Relaxed crystal structures

CdCr2Se4 (Fd-3m), relaxed in r2SCAN+U:
{"group": "Fd-3m", "origin": 2, "cell": {"a": 10.837}, "sites": [["Cd", "8a", 0.125, 0.125, 0.125], ["Cr", "16d", 0.5, 0.5, 0.5], ["Se", "32e", 0.2644, 0.2644, 0.2644]]}
